Relaxed structures from a DFT study of an adatom of Au on free-standing monolayer MoS2 (2H) under 4% biaxial tension

They can include metastable forms and reference structures, such as a clean host or a free molecule. Learned potentials proposed many of the starting structures, and made any amorphous part.

A slab (AuMo36S72, charge +1), relaxed in HSE06:
109
Lattice="19.6581 0 0 -9.829 17.0244 0 0 0 19" pbc="T T F"
S 0.011 1.9 6.903
S 3.281 1.894 6.903
S 6.554 1.894 6.897
S 9.827 1.894 6.897
S 13.1 1.894 6.903
S 16.371 1.9 6.903
S -1.638 4.728 6.901
S 1.642 4.733 6.899
S 4.917 4.729 6.897
S 8.191 4.729 6.897
S 11.464 4.729 6.897
S 14.74 4.733 6.899
S -3.277 7.566 6.896
S 0.001 7.566 6.896
S 3.278 7.566 6.896
S 6.554 7.564 6.897
S 9.828 7.564 6.897
S 13.104 7.566 6.896
S -4.915 10.403 6.896
S -1.638 10.404 6.895
S 1.639 10.403 6.896
S 4.913 10.398 6.899
S 8.191 10.398 6.904
S 11.469 10.398 6.899
S -6.553 13.241 6.901
S -3.276 13.242 6.896
S 0 13.242 6.896
S 3.277 13.241 6.901
S 6.55 13.227 6.903
S 9.831 13.227 6.903
S -8.178 16.083 6.903
S -4.909 16.08 6.899
S -1.638 16.08 6.896
S 1.633 16.08 6.899
S 4.901 16.083 6.903
S 8.19 16.078 6.942
Mo 0.036 0.021 8.421
Mo 3.288 0 8.415
Mo 6.556 0.002 8.408
Mo 9.826 0.002 8.408
Mo 13.094 0 8.415
Mo 16.345 0.021 8.421
Mo -1.638 2.838 8.414
Mo 1.644 2.847 8.415
Mo 4.919 2.84 8.41
Mo 8.191 2.838 8.408
Mo 11.462 2.84 8.41
Mo 14.738 2.847 8.415
Mo -3.278 5.677 8.408
Mo 0.002 5.677 8.408
Mo 3.28 5.676 8.408
Mo 6.554 5.674 8.408
Mo 9.828 5.674 8.408
Mo 13.102 5.677 8.408
Mo -4.915 8.512 8.406
Mo -1.638 8.512 8.406
Mo 1.638 8.512 8.406
Mo 4.915 8.508 8.408
Mo 8.191 8.506 8.41
Mo 11.467 8.508 8.408
Mo -6.552 11.346 8.409
Mo -3.276 11.349 8.406
Mo 0 11.349 8.406
Mo 3.275 11.346 8.409
Mo 6.547 11.339 8.415
Mo 9.835 11.339 8.415
Mo 8.191 14.144 8.422
Mo -8.19 14.186 8.414
Mo -4.911 14.187 8.409
Mo -1.638 14.187 8.406
Mo 1.635 14.187 8.409
Mo 4.913 14.186 8.414
S 0.013 1.909 9.924
S 3.287 1.897 9.922
S 6.556 1.893 9.92
S 9.825 1.893 9.92
S 13.095 1.897 9.922
S 16.369 1.91 9.924
S -1.638 4.734 9.919
S 1.643 4.74 9.921
S 4.918 4.731 9.92
S 8.191 4.729 9.919
S 11.464 4.731 9.92
S 14.739 4.74 9.921
S -3.276 7.569 9.917
S 0 7.569 9.917
S 3.276 7.566 9.918
S 6.552 7.562 9.92
S 9.83 7.562 9.92
S 13.106 7.566 9.918
S -4.912 10.402 9.917
S -1.638 10.404 9.915
S 1.636 10.402 9.917
S 4.907 10.394 9.921
S 8.191 10.391 9.922
S 11.474 10.394 9.921
S -6.548 13.238 9.919
S -3.274 13.24 9.917
S -0.002 13.24 9.917
S 3.271 13.238 9.919
S 6.543 13.221 9.924
S 9.839 13.221 9.924
S -8.169 16.08 9.924
S -4.903 16.077 9.921
S -1.638 16.078 9.918
S 1.626 16.077 9.921
S 4.892 16.08 9.924
S 8.191 16.078 9.856
Au 8.194 16.081 12.105

A slab (AuMo36S72, charge +1), relaxed in HSE06:
109
Lattice="19.6581 0 0 -9.829 17.0244 0 0 0 19" pbc="T T F"
S 0.016 1.9 7.066
S 3.282 1.895 7.069
S 6.554 1.894 7.066
S 9.827 1.896 7.068
S 13.101 1.905 7.077
S 16.367 1.911 7.084
S -1.635 4.737 7.068
S 1.645 4.732 7.069
S 4.918 4.731 7.068
S 8.191 4.731 7.07
S 11.464 4.732 7.075
S 14.733 4.729 7.081
S -3.279 7.565 7.07
S 0.002 7.569 7.065
S 3.279 7.566 7.066
S 6.555 7.565 7.069
S 9.827 7.565 7.072
S 13.102 7.567 7.072
S -4.917 10.402 7.068
S -1.639 10.403 7.064
S 1.639 10.403 7.063
S 4.917 10.399 7.068
S 8.192 10.399 7.075
S 11.466 10.4 7.072
S -6.555 13.239 7.07
S -3.277 13.241 7.064
S 0 13.241 7.061
S 3.277 13.237 7.063
S 6.562 13.23 7.076
S 9.824 13.232 7.081
S -8.183 16.077 7.068
S -4.911 16.078 7.065
S -1.638 16.08 7.063
S 1.635 16.081 7.063
S 4.902 16.071 7.055
S 8.2 16.056 7.083
Mo 0.017 0.008 8.578
Mo 3.283 0 8.578
Mo 6.555 0.001 8.575
Mo 9.827 0.001 8.575
Mo 13.101 0 8.576
Mo -1.622 2.848 8.578
Mo 1.649 2.843 8.584
Mo 4.919 2.839 8.579
Mo 8.189 2.839 8.579
Mo 11.459 2.839 8.586
Mo 14.721 2.851 8.605
Mo -3.277 5.676 8.583
Mo 0.003 5.681 8.578
Mo 3.281 5.677 8.579
Mo 6.553 5.675 8.58
Mo 9.826 5.676 8.584
Mo 13.1 5.681 8.588
Mo -4.916 8.513 8.58
Mo -1.637 8.513 8.576
Mo 1.64 8.513 8.575
Mo 4.915 8.51 8.579
Mo 8.19 8.509 8.583
Mo 11.465 8.511 8.583
Mo -6.553 11.348 8.58
Mo -3.276 11.349 8.575
Mo 0.001 11.35 8.573
Mo 3.276 11.347 8.575
Mo 6.55 11.341 8.585
Mo 9.832 11.342 8.588
Mo -8.19 14.185 8.583
Mo -4.913 14.187 8.576
Mo -1.638 14.187 8.573
Mo 1.637 14.186 8.572
Mo 4.912 14.183 8.575
Mo 8.192 14.161 8.605
Mo 6.54 17.016 8.552
S 0.009 1.897 10.083
S 3.288 1.892 10.089
S 6.554 1.891 10.088
S 9.82 1.889 10.09
S 13.084 1.887 10.094
S 16.403 1.884 10.075
S -1.629 4.739 10.088
S 1.645 4.739 10.089
S 4.917 4.73 10.09
S 8.188 4.728 10.092
S 11.459 4.732 10.096
S 14.735 4.749 10.099
S -3.275 7.571 10.09
S 0.003 7.572 10.087
S 3.277 7.568 10.088
S 6.551 7.564 10.092
S 9.827 7.565 10.094
S 13.103 7.573 10.094
S -4.912 10.405 10.089
S -1.637 10.406 10.085
S 1.637 10.404 10.085
S 4.908 10.397 10.09
S 8.19 10.395 10.096
S 11.472 10.399 10.094
S -6.548 13.24 10.09
S -3.274 13.241 10.085
S 0 13.241 10.083
S 3.272 13.238 10.083
S 6.539 13.224 10.094
S 9.842 13.224 10.099
S -8.178 16.08 10.088
S -4.908 16.078 10.087
S -1.638 16.077 10.085
S 1.633 16.076 10.083
S 4.909 16.075 10.075
S 8.195 16.099 10.076
Au 17.313 0.549 11.945

A slab (AuMo36S72, charge -1), relaxed in r2SCAN+rVV10:
109
Lattice="19.7951 0 0 -9.8976 17.1431 0 0 0 19" pbc="T T F"
S 0.01 1.889 7.019
S 3.319 1.89 6.997
S 6.614 1.89 7.001
S 9.91 1.891 7.002
S 13.211 1.894 7.004
S 16.514 1.89 7.017
S -1.635 4.741 7.024
S 8.263 4.749 7
S 11.562 4.75 7.001
S 1.661 4.765 6.993
S 4.963 4.751 7
S 14.864 4.758 7
S -3.283 7.607 7.011
S 0.012 7.608 7.008
S 3.31 7.612 7.001
S 6.612 7.609 6.999
S 9.913 7.608 7
S 13.215 7.61 7.004
S -4.933 10.468 7.007
S -1.635 10.468 7.009
S 1.662 10.469 7.006
S 4.96 10.466 7.002
S 8.262 10.466 6.999
S 11.564 10.467 7.003
S -6.585 13.326 7.011
S -3.286 13.325 7.009
S 0.015 13.325 7.007
S 3.315 13.326 7.008
S 6.614 13.324 7.006
S 9.913 13.324 7.004
S -8.241 16.182 7.018
S -4.939 16.18 7.008
S -1.635 16.179 7.006
S 1.667 16.181 7.008
S 4.966 16.181 7.011
S 8.262 16.184 7.013
Mo 4.964 2.842 8.514
Mo 8.263 2.845 8.518
Mo 11.557 2.845 8.517
Mo 18.158 2.832 8.55
Mo 1.674 2.864 8.488
Mo 14.86 2.861 8.508
Mo -3.293 5.703 8.528
Mo 0.022 5.705 8.526
Mo 3.31 5.705 8.515
Mo 6.614 5.703 8.515
Mo 9.911 5.703 8.516
Mo 13.211 5.703 8.519
Mo -4.932 8.563 8.523
Mo -1.634 8.563 8.525
Mo 1.662 8.564 8.521
Mo 4.963 8.562 8.517
Mo 8.262 8.561 8.515
Mo 11.562 8.561 8.518
Mo -6.584 11.419 8.523
Mo -3.284 11.421 8.525
Mo 0.015 11.422 8.524
Mo 3.314 11.418 8.522
Mo 6.612 11.412 8.517
Mo 9.911 11.414 8.518
Mo -8.238 14.273 8.528
Mo -4.934 14.278 8.526
Mo -1.635 14.277 8.524
Mo 1.664 14.277 8.525
Mo 4.964 14.278 8.526
Mo 8.267 14.275 8.518
Mo -6.587 17.134 8.528
Mo -3.285 17.132 8.521
Mo 0.013 17.134 8.522
Mo 3.318 17.131 8.528
Mo 6.612 17.126 8.536
Mo 9.902 17.128 8.543
S 3.307 1.904 10.03
S 6.612 1.896 10.036
S 9.912 1.895 10.037
S 13.215 1.898 10.035
S 1.672 4.75 10.035
S 4.963 4.75 10.028
S 11.559 4.75 10.032
S -1.633 4.757 10.049
S 8.262 4.751 10.033
S 14.852 4.754 10.043
S -3.285 7.609 10.041
S 0.016 7.61 10.04
S 3.315 7.61 10.034
S 6.612 7.607 10.032
S 9.911 7.607 10.032
S 13.21 7.61 10.036
S -4.935 10.466 10.04
S -1.634 10.469 10.041
S 1.664 10.467 10.039
S 4.963 10.464 10.036
S 8.261 10.463 10.033
S 11.561 10.464 10.036
S -6.585 13.323 10.042
S -3.285 13.325 10.042
S 0.015 13.325 10.042
S 3.314 13.322 10.04
S 6.613 13.32 10.039
S 9.911 13.315 10.043
S -4.934 16.183 10.041
S -1.636 16.182 10.039
S 1.663 16.182 10.04
S -0.011 1.878 10.086
S 16.517 1.885 10.07
S -8.23 16.18 10.053
S 4.96 16.178 10.052
S 8.259 16.179 10.064
Au 18.304 1.076 12.007

A slab (AuMo36S72, charge -1, net moment 2 μB), relaxed in r2SCAN+rVV10:
109
Lattice="19.7951 0 0 -9.8976 17.1431 0 0 0 19" pbc="T T F"
S 16.491 1.906 6.85
S -1.652 4.766 6.85
S 8.246 16.183 6.85
S 0.001 1.905 6.856
S 3.308 1.905 6.853
S 6.603 1.904 6.858
S 9.897 1.904 6.858
S 13.194 1.903 6.855
S 1.656 4.767 6.851
S 4.952 4.763 6.858
S 8.249 4.76 6.858
S 11.547 4.761 6.856
S 14.844 4.763 6.853
S -3.298 7.622 6.852
S 0.001 7.619 6.854
S 3.302 7.62 6.855
S 6.601 7.619 6.857
S 9.897 7.618 6.856
S 13.197 7.618 6.854
S -4.948 10.477 6.854
S -1.648 10.476 6.854
S 1.651 10.477 6.855
S 4.949 10.476 6.856
S 8.249 10.474 6.855
S 11.549 10.475 6.854
S -6.595 13.331 6.855
S -3.297 13.334 6.856
S 0 13.334 6.856
S 3.299 13.332 6.856
S 6.598 13.331 6.854
S 9.898 13.331 6.854
S -8.243 16.185 6.852
S -4.948 16.191 6.858
S -1.649 16.19 6.858
S 1.65 16.19 6.857
S 4.948 16.19 6.855
Mo 3.299 0 8.371
Mo 6.6 -0.001 8.374
Mo 9.898 -0.001 8.373
Mo 13.197 -0.001 8.371
Mo 16.498 0 8.368
Mo 1.663 2.865 8.364
Mo 4.954 2.857 8.373
Mo 8.25 2.857 8.374
Mo 11.547 2.857 8.372
Mo 14.843 2.857 8.368
Mo 18.134 2.864 8.363
Mo -3.301 5.718 8.367
Mo 0.001 5.713 8.368
Mo 3.302 5.717 8.371
Mo 6.601 5.715 8.373
Mo 9.898 5.714 8.372
Mo 13.196 5.715 8.369
Mo -4.948 8.572 8.368
Mo -1.649 8.572 8.369
Mo 1.651 8.571 8.37
Mo 4.95 8.572 8.372
Mo 8.249 8.571 8.371
Mo 11.548 8.571 8.37
Mo -6.597 11.427 8.369
Mo -3.298 11.428 8.37
Mo 0.001 11.428 8.371
Mo 3.3 11.428 8.371
Mo 6.599 11.427 8.37
Mo 9.899 11.426 8.369
Mo -8.245 14.282 8.369
Mo -4.948 14.285 8.371
Mo -1.648 14.285 8.372
Mo 1.651 14.285 8.372
Mo 4.95 14.285 8.37
Mo 8.247 14.282 8.368
Mo 9.898 17.128 8.363
S -0.001 1.906 9.848
S 3.302 1.906 9.887
S 6.602 1.904 9.889
S 9.899 1.904 9.889
S 13.196 1.903 9.886
S 16.494 1.906 9.884
S -1.652 4.764 9.884
S 1.654 4.765 9.886
S 4.95 4.763 9.887
S 8.25 4.761 9.889
S 11.549 4.762 9.887
S 14.845 4.763 9.883
S -3.298 7.621 9.884
S 0 7.618 9.884
S 3.301 7.62 9.887
S 6.601 7.62 9.888
S 9.899 7.62 9.886
S 13.198 7.618 9.884
S -4.948 10.476 9.885
S -1.649 10.475 9.885
S 1.651 10.476 9.886
S 4.949 10.477 9.887
S 8.249 10.475 9.886
S 11.549 10.476 9.885
S -6.597 13.33 9.886
S -3.298 13.333 9.887
S 0.001 13.333 9.887
S 3.301 13.332 9.886
S 6.599 13.332 9.885
S 9.898 13.331 9.884
S -8.247 16.187 9.886
S -4.95 16.19 9.887
S -1.649 16.189 9.889
S 1.652 16.19 9.887
S 4.951 16.191 9.884
S 8.248 16.185 9.885
Au -0.015 1.941 12.15

A slab (AuMo36S72, charge -2, net moment 1 μB), relaxed in r2SCAN+rVV10:
109
Lattice="19.7951 0 0 -9.8976 17.1431 0 0 0 19" pbc="T T F"
S -0.001 1.901 6.847
S 3.294 1.9 6.847
S 6.591 1.9 6.846
S 9.889 1.9 6.847
S 13.184 1.901 6.847
S -1.653 4.762 6.847
S 1.644 4.758 6.848
S 4.942 4.757 6.846
S 8.241 4.757 6.846
S 11.539 4.758 6.848
S 14.836 4.762 6.847
S -3.306 7.614 6.849
S -0.006 7.616 6.847
S 3.293 7.615 6.846
S 6.591 7.615 6.846
S 9.89 7.615 6.846
S 13.189 7.616 6.847
S -4.955 10.472 6.847
S -1.657 10.472 6.847
S 1.642 10.472 6.846
S 4.942 10.471 6.846
S 8.241 10.471 6.846
S 11.541 10.472 6.846
S -6.605 13.329 6.847
S -3.306 13.329 6.846
S -0.007 13.329 6.847
S 3.291 13.327 6.847
S 6.592 13.327 6.848
S 9.892 13.327 6.847
S -8.256 16.187 6.849
S -4.956 16.186 6.847
S -1.656 16.186 6.847
S 1.643 16.186 6.849
S 4.94 16.18 6.847
S 8.243 16.18 6.847
S 16.489 1.9 6.86
Mo -1.64 2.862 8.36
Mo 1.647 2.853 8.361
Mo 4.943 2.853 8.359
Mo 8.24 2.853 8.359
Mo 11.536 2.853 8.361
Mo 14.823 2.862 8.36
Mo -0.004 5.713 8.361
Mo 3.294 5.71 8.359
Mo 6.592 5.71 8.359
Mo 9.889 5.71 8.359
Mo 13.187 5.713 8.361
Mo 16.489 5.709 8.362
Mo -1.656 8.568 8.36
Mo 1.643 8.568 8.359
Mo 4.942 8.567 8.359
Mo 8.241 8.567 8.359
Mo 11.54 8.568 8.359
Mo 14.839 8.568 8.36
Mo -3.306 11.424 8.359
Mo -0.007 11.424 8.359
Mo 3.292 11.423 8.359
Mo 6.592 11.423 8.359
Mo 9.891 11.423 8.359
Mo 13.19 11.424 8.359
Mo -4.955 14.281 8.359
Mo -1.657 14.281 8.359
Mo 1.642 14.28 8.36
Mo 4.94 14.277 8.361
Mo 8.243 14.277 8.361
Mo 11.541 14.28 8.36
Mo -6.604 17.138 8.36
Mo -3.306 17.138 8.359
Mo -0.008 17.138 8.36
Mo 3.293 17.139 8.362
Mo 6.591 17.12 8.36
Mo 9.89 17.139 8.362
S 16.489 1.9 9.84
S 0 1.901 9.876
S 3.296 1.9 9.873
S 6.592 1.9 9.872
S 9.887 1.9 9.873
S 13.183 1.901 9.876
S -1.652 4.762 9.876
S 1.646 4.759 9.873
S 4.943 4.758 9.872
S 8.24 4.758 9.872
S 11.537 4.759 9.873
S 14.835 4.762 9.876
S -3.306 7.615 9.873
S -0.005 7.618 9.873
S 3.293 7.615 9.872
S 6.592 7.615 9.872
S 9.89 7.615 9.872
S 13.188 7.618 9.873
S -4.955 10.472 9.872
S -1.657 10.472 9.872
S 1.643 10.472 9.872
S 4.942 10.471 9.872
S 8.241 10.471 9.872
S 11.541 10.472 9.872
S -6.605 13.329 9.872
S -3.306 13.329 9.872
S -0.008 13.329 9.872
S 3.29 13.326 9.873
S 6.591 13.325 9.873
S 9.893 13.326 9.873
S -8.254 16.186 9.873
S -4.955 16.186 9.872
S -1.657 16.186 9.872
S 1.642 16.186 9.873
S 4.94 16.18 9.876
S 8.243 16.18 9.876
Au 16.479 1.889 12.154

A slab (AuMo36S72, charge -2, net moment 1 μB), relaxed in r2SCAN+rVV10:
109
Lattice="19.7951 0 0 -9.8976 17.1431 0 0 0 19" pbc="T T F"
S 3.305 1.906 6.847
S 6.601 1.905 6.847
S 9.898 1.905 6.846
S 13.195 1.905 6.847
S 16.49 1.906 6.847
S -1.653 4.767 6.847
S 1.654 4.767 6.847
S 4.951 4.763 6.848
S 8.249 4.762 6.846
S 11.547 4.762 6.846
S 14.845 4.763 6.848
S -3.3 7.621 6.847
S 0 7.618 6.849
S 3.3 7.621 6.847
S 6.599 7.62 6.846
S 9.898 7.619 6.845
S 13.197 7.62 6.846
S -4.948 10.477 6.846
S -1.649 10.476 6.846
S 1.65 10.476 6.846
S 4.949 10.477 6.846
S 8.248 10.476 6.846
S 11.548 10.476 6.846
S -6.597 13.332 6.847
S -3.299 13.334 6.846
S 0 13.334 6.846
S 3.3 13.334 6.846
S 6.598 13.332 6.847
S 9.898 13.332 6.848
S -8.245 16.185 6.847
S -4.949 16.191 6.848
S -1.649 16.191 6.846
S 1.65 16.191 6.846
S 4.95 16.191 6.849
S 8.246 16.185 6.847
S 0 1.905 6.86
Mo 3.299 0.001 8.362
Mo 6.6 0 8.36
Mo 9.898 0 8.359
Mo 13.196 0 8.36
Mo 16.497 0.001 8.362
Mo 1.666 2.867 8.36
Mo 4.954 2.858 8.36
Mo 8.25 2.857 8.359
Mo 11.546 2.857 8.359
Mo 14.842 2.858 8.361
Mo 18.13 2.867 8.36
Mo -3.301 5.718 8.361
Mo 0 5.714 8.362
Mo 3.302 5.718 8.361
Mo 6.6 5.715 8.359
Mo 9.898 5.715 8.358
Mo 13.196 5.715 8.359
Mo -4.949 8.573 8.359
Mo -1.65 8.572 8.36
Mo 1.65 8.572 8.36
Mo 4.95 8.573 8.359
Mo 8.249 8.572 8.358
Mo 11.547 8.571 8.358
Mo -6.597 11.428 8.359
Mo -3.299 11.429 8.359
Mo 0 11.429 8.359
Mo 3.299 11.429 8.359
Mo 6.598 11.428 8.359
Mo 9.898 11.427 8.359
Mo -8.246 14.282 8.36
Mo -4.948 14.285 8.36
Mo -1.649 14.286 8.359
Mo 1.65 14.286 8.359
Mo 4.949 14.285 8.36
Mo 8.246 14.282 8.361
Mo 9.898 17.125 8.36
S 0 1.905 9.84
S 3.306 1.906 9.876
S 6.602 1.905 9.873
S 9.898 1.905 9.872
S 13.194 1.905 9.873
S 16.49 1.906 9.876
S -1.654 4.767 9.876
S 1.655 4.767 9.876
S 4.952 4.764 9.873
S 8.249 4.763 9.872
S 11.547 4.763 9.872
S 14.844 4.764 9.873
S -3.3 7.623 9.873
S 0 7.62 9.873
S 3.301 7.623 9.873
S 6.6 7.62 9.872
S 9.898 7.619 9.871
S 13.196 7.62 9.872
S -4.948 10.477 9.872
S -1.649 10.477 9.872
S 1.65 10.477 9.872
S 4.949 10.477 9.872
S 8.248 10.475 9.872
S 11.548 10.475 9.872
S -6.596 13.331 9.873
S -3.298 13.333 9.872
S 0 13.334 9.872
S 3.299 13.333 9.872
S 6.597 13.331 9.873
S 9.898 13.33 9.873
S -8.245 16.184 9.876
S -4.948 16.191 9.873
S -1.649 16.19 9.872
S 1.649 16.19 9.872
S 4.949 16.191 9.873
S 8.246 16.184 9.876
Au -0.001 1.901 12.155

A slab (AuMo36S72, charge -2, net moment 3 μB), relaxed in r2SCAN+rVV10:
109
Lattice="19.7951 0 0 -9.8976 17.1431 0 0 0 19" pbc="T T F"
S 3.305 1.905 6.846
S 6.601 1.904 6.846
S 9.898 1.904 6.845
S 13.195 1.904 6.846
S 16.491 1.905 6.846
S -1.652 4.766 6.846
S 1.653 4.766 6.846
S 4.95 4.762 6.847
S 8.249 4.762 6.845
S 11.547 4.762 6.845
S 14.846 4.762 6.847
S -3.299 7.621 6.846
S 0 7.618 6.848
S 3.3 7.621 6.846
S 6.599 7.619 6.846
S 9.898 7.619 6.845
S 13.197 7.62 6.845
S -4.948 10.476 6.846
S -1.649 10.477 6.846
S 1.65 10.476 6.846
S 4.949 10.476 6.846
S 8.248 10.476 6.846
S 11.548 10.476 6.846
S -6.596 13.332 6.847
S -3.298 13.333 6.847
S 0.001 13.333 6.846
S 3.299 13.333 6.847
S 6.597 13.332 6.847
S 9.898 13.333 6.849
S -8.245 16.185 6.847
S -4.949 16.191 6.848
S -1.649 16.19 6.846
S 1.65 16.19 6.846
S 4.95 16.19 6.848
S 8.246 16.185 6.847
S 0.001 1.904 6.858
Mo 3.299 0 8.362
Mo 6.6 -0.001 8.36
Mo 9.898 0 8.359
Mo 13.197 0 8.359
Mo 16.497 0 8.361
Mo 1.665 2.865 8.359
Mo 4.953 2.857 8.36
Mo 8.249 2.857 8.358
Mo 11.547 2.857 8.358
Mo 14.843 2.857 8.359
Mo 18.132 2.866 8.359
Mo -3.301 5.718 8.359
Mo 0.001 5.714 8.36
Mo 3.302 5.718 8.36
Mo 6.6 5.715 8.358
Mo 9.898 5.714 8.358
Mo 13.196 5.715 8.358
Mo -4.949 8.572 8.359
Mo -1.649 8.572 8.359
Mo 1.65 8.572 8.359
Mo 4.95 8.572 8.359
Mo 8.249 8.571 8.358
Mo 11.548 8.571 8.358
Mo -6.597 11.427 8.359
Mo -3.299 11.429 8.359
Mo 0.001 11.429 8.359
Mo 3.299 11.428 8.359
Mo 6.598 11.428 8.359
Mo 9.898 11.427 8.36
Mo -8.245 14.282 8.361
Mo -4.948 14.285 8.36
Mo -1.649 14.285 8.359
Mo 1.65 14.285 8.359
Mo 4.948 14.285 8.36
Mo 8.246 14.283 8.361
Mo 9.898 17.126 8.36
S 0 1.905 9.84
S 3.306 1.906 9.875
S 6.602 1.904 9.872
S 9.898 1.904 9.871
S 13.194 1.904 9.872
S 16.49 1.906 9.875
S -1.653 4.767 9.874
S 1.654 4.767 9.875
S 4.952 4.763 9.872
S 8.249 4.762 9.871
S 11.547 4.762 9.871
S 14.845 4.763 9.871
S -3.299 7.621 9.872
S 0 7.619 9.872
S 3.3 7.622 9.872
S 6.599 7.619 9.871
S 9.898 7.619 9.871
S 13.197 7.619 9.871
S -4.948 10.476 9.872
S -1.649 10.477 9.872
S 1.65 10.476 9.872
S 4.949 10.476 9.872
S 8.248 10.475 9.872
S 11.548 10.475 9.872
S -6.595 13.331 9.873
S -3.298 13.333 9.872
S 0.001 13.333 9.872
S 3.299 13.333 9.872
S 6.596 13.331 9.874
S 9.898 13.331 9.873
S -8.245 16.185 9.876
S -4.948 16.19 9.873
S -1.648 16.19 9.872
S 1.65 16.19 9.872
S 4.949 16.19 9.873
S 8.246 16.185 9.876
Au -0.013 1.918 12.155

A slab (AuMo36S72, charge +1), relaxed in HSE06:
109
Lattice="19.6581 0 0 -9.829 17.0244 0 0 0 19" pbc="T T F"
S -0.003 1.89 6.943
S 3.286 1.895 6.903
S 6.555 1.891 6.898
S 9.826 1.891 6.895
S 13.097 1.891 6.898
S 16.366 1.895 6.903
S -1.652 4.736 6.903
S 1.646 4.736 6.903
S 4.916 4.73 6.903
S 8.189 4.729 6.896
S 11.462 4.729 6.896
S 14.735 4.73 6.903
S -3.283 7.568 6.898
S -0.003 7.563 6.901
S 3.277 7.568 6.898
S 6.552 7.565 6.896
S 9.826 7.564 6.896
S 13.1 7.565 6.896
S -4.919 10.401 6.895
S -1.642 10.401 6.895
S 1.636 10.402 6.895
S 4.913 10.401 6.895
S 8.189 10.399 6.896
S 11.463 10.399 6.897
S -6.554 13.234 6.898
S -3.28 13.239 6.895
S -0.003 13.239 6.894
S 3.274 13.239 6.895
S 6.549 13.234 6.898
S 9.826 13.233 6.903
S -8.192 16.063 6.903
S -4.919 16.077 6.901
S -1.641 16.077 6.895
S 1.635 16.077 6.895
S 4.913 16.077 6.901
S 8.186 16.063 6.904
Mo 6.553 -0.001 8.408
Mo 9.826 -0.002 8.405
Mo 13.099 -0.001 8.408
Mo 4.923 2.835 8.414
Mo 8.191 2.837 8.407
Mo 11.461 2.837 8.407
Mo 14.728 2.835 8.415
Mo 1.672 2.857 8.423
Mo 17.98 2.857 8.422
Mo -0.003 5.674 8.414
Mo 3.279 5.683 8.414
Mo 6.555 5.676 8.409
Mo 9.826 5.674 8.407
Mo 13.097 5.676 8.409
Mo 16.373 5.683 8.414
Mo -1.643 8.512 8.408
Mo 1.637 8.513 8.408
Mo 4.915 8.512 8.407
Mo 8.189 8.51 8.407
Mo 11.463 8.51 8.407
Mo 14.737 8.512 8.407
Mo -3.28 11.347 8.406
Mo -0.003 11.347 8.405
Mo 3.274 11.347 8.405
Mo 6.549 11.344 8.407
Mo 9.826 11.342 8.41
Mo 13.102 11.344 8.407
Mo -4.917 14.182 8.408
Mo -1.641 14.185 8.405
Mo 1.635 14.185 8.404
Mo 4.911 14.182 8.408
Mo 8.182 14.175 8.415
Mo 11.47 14.175 8.415
Mo -6.555 17.022 8.414
Mo 6.549 17.022 8.414
Mo 9.826 16.98 8.422
S -0.003 1.89 9.857
S 3.296 1.892 9.925
S 6.562 1.888 9.92
S 9.826 1.889 9.917
S 13.09 1.888 9.92
S 16.356 1.892 9.925
S -1.654 4.746 9.924
S 1.648 4.746 9.925
S 4.922 4.733 9.921
S 8.192 4.729 9.919
S 11.46 4.729 9.919
S 14.73 4.733 9.922
S -3.285 7.576 9.92
S -0.003 7.57 9.918
S 3.278 7.576 9.92
S 6.553 7.567 9.919
S 9.826 7.564 9.918
S 13.099 7.567 9.919
S -4.918 10.402 9.917
S -1.641 10.404 9.916
S 1.635 10.404 9.916
S 4.911 10.402 9.917
S 8.187 10.397 9.919
S 11.465 10.398 9.919
S -6.549 13.229 9.92
S -3.277 13.238 9.916
S -0.003 13.239 9.914
S 3.271 13.238 9.916
S 6.542 13.229 9.92
S 9.826 13.227 9.922
S -8.184 16.056 9.924
S -4.913 16.074 9.919
S -1.639 16.075 9.916
S 1.633 16.075 9.916
S 4.906 16.074 9.918
S 8.178 16.056 9.925
Au 0.001 1.895 12.106
